Relaxed structures: Cr(110) on TaN(10−11) (ε-TaN structure)

The metal film is strained to fit the substrate, and the learned potential PET-MAD placed it. DFT then relaxed the substrate's upper half and the film's two nearest planes, with the rest of the film rigid.

The substrate's slab alone (36 N and 36 Ta atoms), relaxed in r2SCAN+rVV10:
72
Lattice="-2.264 4.6691 0 -15.5754 -4.6691 0 0 0 27.6586" pbc="T T F"
N -15.72 -2.95 5.5
N -12.038 1.719 5.5
N -6.091 1.719 5.5
Ta -11.659 -2.812 6.058
Ta -7.976 1.857 6.058
Ta -2.03 1.857 6.058
N -15.56 0.445 6.328
N -9.614 0.445 6.328
N -3.667 0.445 6.328
Ta -14.816 -1.421 6.386
Ta -8.869 -1.421 6.386
Ta -5.187 3.248 6.386
Ta -15.36 -4.6 6.712
Ta -11.678 0.069 6.712
Ta -5.731 0.069 6.712
N -12.992 -1.648 7.314
N -7.045 -1.648 7.314
N -3.363 3.021 7.314
N -13.342 1.048 7.854
N -7.396 1.048 7.854
N -1.449 1.048 7.854
Ta -13.176 -3.505 8.383
Ta -9.494 1.164 8.383
Ta -3.547 1.164 8.383
Ta -16.145 -2.048 8.793
Ta -10.199 -2.048 8.793
N -17.042 -0.227 8.791
N -11.096 -0.227 8.791
N -5.149 -0.227 8.791
Ta -6.516 2.621 8.793
Ta -13.171 -0.623 9.193
Ta -7.224 -0.623 9.193
Ta -3.542 4.046 9.193
N -14.37 -2.333 9.752
N -8.424 -2.334 9.752
N -4.741 2.336 9.752
N -14.773 0.354 10.275
N -8.827 0.354 10.275
N -2.88 0.354 10.275
Ta -14.594 -4.198 10.835
Ta -10.912 0.472 10.835
Ta -4.966 0.472 10.835
Ta -11.634 -2.745 11.234
N -12.509 -0.912 11.237
N -6.562 -0.912 11.237
Ta -7.951 1.924 11.234
Ta -2.005 1.924 11.234
N -2.88 3.757 11.237
Ta -14.593 -1.308 11.644
Ta -8.646 -1.309 11.644
Ta -4.964 3.361 11.644
N -15.8 -3.028 12.174
N -12.117 1.641 12.174
N -6.171 1.641 12.174
N -16.164 -0.305 12.714
N -10.218 -0.305 12.714
N -4.272 -0.305 12.714
Ta -12.379 -0.274 13.316
Ta -6.433 -0.274 13.316
Ta -2.751 4.395 13.316
Ta -12.95 -3.401 13.642
Ta -9.267 1.268 13.642
Ta -3.321 1.268 13.642
N -13.953 -1.66 13.7
N -8.007 -1.66 13.7
N -4.324 3.009 13.7
Ta -16.076 -2.072 13.97
Ta -10.129 -2.072 13.97
Ta -6.447 2.597 13.97
N -13.452 1.032 14.527
N -7.506 1.032 14.527
N -1.56 1.032 14.527

The strained film alone (56 Cr atoms), relaxed in r2SCAN+rVV10:
56
Lattice="-2.264 4.6691 0 -15.5754 -4.6691 0 0 0 27.6586" pbc="T T F"
Cr -16.032 -2.27 16.754
Cr -13.645 -1.936 16.754
Cr -11.258 -1.603 16.754
Cr -8.871 -1.269 16.754
Cr -6.485 -0.936 16.754
Cr -4.098 -0.602 16.754
Cr -1.711 -0.269 16.754
Cr -17.164 0.065 16.754
Cr -14.777 0.398 16.754
Cr -12.39 0.732 16.754
Cr -10.003 1.065 16.754
Cr -7.617 1.399 16.754
Cr -5.23 1.732 16.754
Cr -2.843 2.066 16.754
Cr -14.272 -3.27 18.854
Cr -11.885 -2.937 18.854
Cr -9.498 -2.603 18.854
Cr -15.404 -0.936 18.854
Cr -13.017 -0.602 18.854
Cr -10.63 -0.269 18.854
Cr -8.244 0.065 18.854
Cr -5.857 0.398 18.854
Cr -3.47 0.732 18.854
Cr -1.083 1.065 18.854
Cr -9.376 2.399 18.854
Cr -6.989 2.733 18.854
Cr -4.602 3.066 18.854
Cr -2.215 3.4 18.854
Cr -16.031 -2.27 20.96
Cr -13.645 -1.937 20.96
Cr -11.258 -1.603 20.96
Cr -8.871 -1.27 20.96
Cr -6.484 -0.936 20.96
Cr -4.097 -0.602 20.96
Cr -1.711 -0.269 20.96
Cr -17.163 0.065 20.96
Cr -14.777 0.398 20.96
Cr -12.39 0.732 20.96
Cr -10.003 1.065 20.96
Cr -7.616 1.399 20.96
Cr -5.229 1.732 20.96
Cr -2.843 2.066 20.96
Cr -14.272 -3.271 23.043
Cr -11.885 -2.937 23.043
Cr -9.498 -2.604 23.043
Cr -15.404 -0.936 23.043
Cr -13.017 -0.603 23.043
Cr -10.63 -0.269 23.043
Cr -8.244 0.064 23.043
Cr -5.857 0.398 23.043
Cr -3.47 0.731 23.043
Cr -1.083 1.065 23.043
Cr -9.376 2.399 23.043
Cr -6.989 2.732 23.043
Cr -4.602 3.066 23.043
Cr -2.215 3.399 23.043
